Relaxed surfaces of Li2NbO3 (Immm)

Miller indices refer to the conventional cell with roughly a = 2.9 Å, b = 4.1 Å, c = 9.6 Å. A slab's termination, or an adsorbate's site, needn't be the most stable one. Unless it was free, the lattice is the bulk crystal's, which may come from another functional.

A (010) slab (12 Li, 6 Nb and 18 O atoms), relaxed in r2SCAN:
36
Lattice="2.8826 0 0 0 9.4995 0 0 0 24.7954" pbc="T T F"
O 1.441 1.446 7.129
O 1.441 8.053 7.129
Li 0 3.051 7.224
Li 0 6.449 7.224
O 1.441 4.75 7.355
Nb 0 0 7.533
Nb 1.441 4.75 9.192
O 0 3.206 9.319
O 0 6.294 9.319
O 0 0 9.394
Li 1.441 1.855 9.424
Li 1.441 7.645 9.424
O 1.441 1.531 11.384
Li 0 2.969 11.358
O 1.441 4.75 11.36
Li 0 6.531 11.358
O 1.441 7.969 11.384
Nb 0 0 11.52
Nb 1.441 4.75 13.275
O 0 0 13.435
Li 1.441 1.781 13.437
O 0 3.219 13.412
O 0 6.281 13.412
Li 1.441 7.718 13.437
Li 0 2.895 15.371
O 1.441 4.75 15.401
Li 0 6.604 15.371
O 1.441 1.544 15.477
O 1.441 7.955 15.477
Nb 0 0 15.604
Nb 1.441 4.75 17.262
O 0 0 17.44
Li 1.441 1.699 17.571
Li 1.441 7.8 17.571
O 0 3.303 17.667
O 0 6.196 17.667

A (011) slab (16 Li, 8 Nb and 24 O atoms), relaxed in r2SCAN:
48
Lattice="2.8826 0 0 0 10.3097 0 0 0 29.5453" pbc="T T F"
O 1.441 5.396 7.434
Li 0 4.058 7.728
Li 1.441 8.96 8.147
O 1.441 2.65 8.358
O 0 7.852 8.518
Nb 1.441 6.361 8.918
O 1.441 0.061 9.364
Nb 0 1.567 9.358
O 0 5.176 9.877
Li 0 8.834 10.313
Li 1.441 4.01 10.478
O 0 2.277 11.103
O 1.441 7.472 11.051
Li 0 5.856 11.728
Li 1.441 0.661 11.877
O 0 9.672 12.219
O 1.441 4.502 12.37
Nb 1.441 8.231 12.798
Nb 0 3.13 13.045
O 1.441 1.672 13.528
O 0 6.873 13.508
Li 0 0.361 14.061
Li 1.441 5.576 14.086
O 1.441 9.096 14.697
O 0 3.842 14.848
Li 1.441 2.267 15.484
Li 0 7.362 15.459
O 0 0.957 16.017
O 1.441 6.065 16.037
Nb 1.441 9.808 16.5
Nb 0 4.708 16.748
O 0 8.436 17.176
O 1.441 3.266 17.326
Li 0 1.968 17.668
Li 1.441 7.083 17.817
O 1.441 0.351 18.442
O 0 5.466 18.494
Li 0 8.928 19.067
Li 1.441 4.104 19.232
O 1.441 7.762 19.668
Nb 1.441 1.061 20.188
O 0 2.568 20.182
Nb 0 6.578 20.628
O 1.441 5.087 21.027
O 0 10.289 21.187
Li 0 3.979 21.398
Li 1.441 8.88 21.817
O 0 7.543 22.111

A (031) slab (16 Li, 8 Nb and 24 O atoms), relaxed in r2SCAN with the first 18 atoms held:
48
Lattice="2.8826 0 0 1.4413 14.3894 0 0 0 25.1604" pbc="T T F"
Li 1.441 12.025 10.658
O 2.883 10.244 10.908
Li 1.441 8.462 11.159
O 2.883 7.049 11.357
Nb 1.441 5.54 11.569
O 2.883 4.031 11.781
Li 1.441 2.618 11.98
O 2.883 0.837 12.23
Li 2.883 13.444 12.481
O 1.441 12.032 12.68
Nb 2.883 10.522 12.892
O 1.441 9.013 13.104
Li 2.883 7.6 13.302
O 1.441 5.819 13.553
Li 2.883 4.037 13.803
O 1.441 2.625 14.002
Nb 2.883 1.115 14.214
O 2.883 13.996 14.426
O 2.883 5.976 7.048
O 2.883 3.283 7.578
Nb 1.441 4.742 7.747
Li 2.883 7.701 7.695
Li 1.441 1.727 7.932
O 2.883 0.266 8.329
O 1.441 8.834 8.305
Li 2.883 13.139 8.378
O 1.441 11.597 8.527
Nb 2.883 10.188 8.969
O 1.441 4.994 9.581
Li 2.883 3.367 9.92
O 1.441 2.031 10.039
Nb 2.883 0.513 10.182
O 2.883 13.405 10.468
Li 1.441 12.68 14.58
O 2.883 10.821 14.912
Li 1.441 8.969 15.092
O 2.883 7.665 15.325
Nb 1.441 6.131 15.567
O 2.883 4.624 15.941
Li 1.441 2.899 15.961
O 2.883 1.386 16.1
Li 2.883 14.323 16.481
Nb 2.883 11.113 16.755
O 1.441 12.588 16.907
O 1.441 9.732 17.329
Li 2.883 8.111 17.362
O 1.441 6.534 17.478
Li 2.883 5.444 17.758

A (031) slab (32 Li, 16 Nb and 48 O atoms), relaxed in r2SCAN:
96
Lattice="2.8826 0 0 0 28.7788 0 0 0 25.359" pbc="T T F"
Li 0 22.265 7.279
O 1.441 23.65 7.281
O 0 6.153 7.461
Li 1.441 7.384 7.462
O 1.441 20.64 7.532
O 0 3.296 8.01
O 1.441 17.845 8.041
Nb 1.441 4.773 8.146
Nb 0 19.32 8.192
Li 1.441 1.702 8.369
Li 0 16.214 8.396
O 0 0.205 8.764
O 1.441 14.691 8.78
Li 1.441 27.354 8.837
Li 0 13.119 8.865
Nb 1.441 24.258 8.946
O 1.441 8.54 8.989
O 1.441 11.437 8.99
O 0 25.756 9.013
Nb 0 10.026 9.486
O 0 22.844 9.554
Li 0 7.091 9.698
Li 1.441 21.499 9.795
O 1.441 5.228 9.961
O 0 19.662 9.999
Li 0 3.298 10.386
Li 1.441 17.82 10.354
O 1.441 2.002 10.465
O 0 16.499 10.459
Nb 0 0.462 10.605
Nb 1.441 14.973 10.631
O 0 13.453 10.904
O 1.441 27.742 10.895
Li 0 26.325 10.957
Li 1.441 12.183 11.162
O 1.441 24.6 11.333
O 0 10.094 11.374
Li 0 22.886 11.514
O 0 7.129 11.659
Li 1.441 8.488 11.745
O 1.441 21.42 11.78
Nb 1.441 5.548 11.978
O 0 4.012 12.228
O 1.441 18.47 12.201
Nb 0 19.966 12.207
Li 1.441 2.459 12.437
Li 0 16.931 12.465
O 0 0.787 12.684
O 1.441 15.275 12.675
Li 0 13.604 12.922
Li 1.441 27.91 12.894
O 1.441 12.051 13.131
Nb 1.441 24.875 13.152
O 0 26.371 13.158
Nb 0 10.515 13.381
Li 0 7.575 13.614
O 0 23.421 13.579
O 1.441 8.933 13.7
Li 1.441 21.956 13.846
O 1.441 5.968 13.985
O 0 20.241 14.026
Li 0 3.88 14.197
Li 1.441 18.516 14.402
O 1.441 2.609 14.455
O 0 17.099 14.464
Nb 0 1.089 14.728
Nb 1.441 15.601 14.754
O 0 14.061 14.894
O 1.441 28.342 14.9
Li 1.441 12.765 14.973
Li 0 27.021 15.005
O 0 10.834 15.398
O 1.441 25.179 15.36
Li 0 23.342 15.564
Li 1.441 8.972 15.661
O 1.441 21.998 15.805
Nb 1.441 6.036 15.873
O 1.441 19.086 16.346
O 0 4.626 16.369
O 0 7.523 16.37
Nb 0 20.584 16.413
Li 1.441 2.943 16.494
Li 0 17.487 16.522
O 0 1.371 16.579
O 1.441 15.858 16.595
Li 0 14.36 16.99
Li 1.441 28.628 16.963
Nb 0 11.29 17.213
Nb 1.441 25.521 17.167
O 1.441 12.767 17.349
O 0 26.996 17.318
O 0 24.201 17.827
Li 0 8.679 17.897
O 1.441 9.909 17.898
O 0 21.191 18.078
Li 1.441 22.576 18.08
